Relaxed crystal structures

NiUS3 (Pnma), relaxed in r2SCAN:
{"group": "Pnma", "cell": {"a": 7.602, "b": 8.297, "c": 5.91}, "sites": [["Ni", "4a", 0, 0, 0], ["U", "4c", 0.1243, 0.25, 0.4344], ["S", "4c", 0.4581, 0.25, 0.6335], ["S", "8d", 0.1539, 0.5494, 0.6854]]}

PbGeS3 (P21/c), relaxed in r2SCAN:
{"group": "P2_1/c", "cell": {"a": 7.286, "b": 11.023, "c": 6.882, "beta": 100.39}, "sites": [["Pb", "4e", 0.1365, 0.4345, 0.7795], ["Ge", "4e", 0.6977, 0.2793, 0.8331], ["S", "4e", 0.7771, 0.4719, 0.82], ["S", "4e", 0.9512, 0.1689, 0.8703], ["S", "4e", 0.5009, 0.2423, 0.5468]]}

PbSnS3 (P21/m), relaxed in r2SCAN:
{"group": "P2_1/m", "cell": {"a": 7.294, "b": 3.799, "c": 9.904, "beta": 108.09}, "sites": [["Sn", "2e", 0.1422, 0.25, 0.187], ["Pb", "2e", 0.6255, 0.75, 0.1925], ["S", "2e", 0.203, 0.75, 0.0155], ["S", "2e", 0.4915, 0.25, 0.3342], ["S", "2e", 0.0475, 0.75, 0.3231]]}

PbGeS3 (P21/c), relaxed in r2SCAN:
{"group": "P2_1/c", "cell": {"a": 7.414, "b": 10.563, "c": 6.889, "beta": 105.38}, "sites": [["Pb", "4e", 0.132, 0.4207, 0.2805], ["Ge", "4e", 0.6855, 0.2907, 0.0106], ["S", "4e", 0.7723, 0.4879, 0.0806], ["S", "4e", 0.9404, 0.1753, 0.0903], ["S", "4e", 0.4931, 0.2249, 0.1958]]}

PbSiS3 (Cmce), relaxed in r2SCAN:
{"group": "Cmce", "cell": {"a": 16.319, "b": 7.649, "c": 8.465}, "sites": [["Pb", "8d", 0.1932, 0, 0], ["Si", "8d", 0.4137, 0, 0], ["S", "8f", 0, 0.1565, 0.3703], ["S", "16g", 0.1654, 0.144, 0.6492]]}

PbGeS3 (Cmce), relaxed in r2SCAN:
{"group": "Cmce", "cell": {"a": 17.031, "b": 7.721, "c": 8.3}, "sites": [["Pb", "8d", 0.1963, 0, 0], ["Ge", "8d", 0.413, 0, 0], ["S", "8f", 0, 0.1573, 0.3597], ["S", "16g", 0.1677, 0.1507, 0.6539]]}

PbSnS3 (Cmce), relaxed in r2SCAN:
{"group": "Cmce", "cell": {"a": 18.639, "b": 7.771, "c": 8.095}, "sites": [["Pb", "8d", 0.2065, 0, 0], ["Sn", "8d", 0.4128, 0, 0], ["S", "8f", 0, 0.1641, 0.3428], ["S", "16g", 0.1699, 0.1645, 0.663]]}
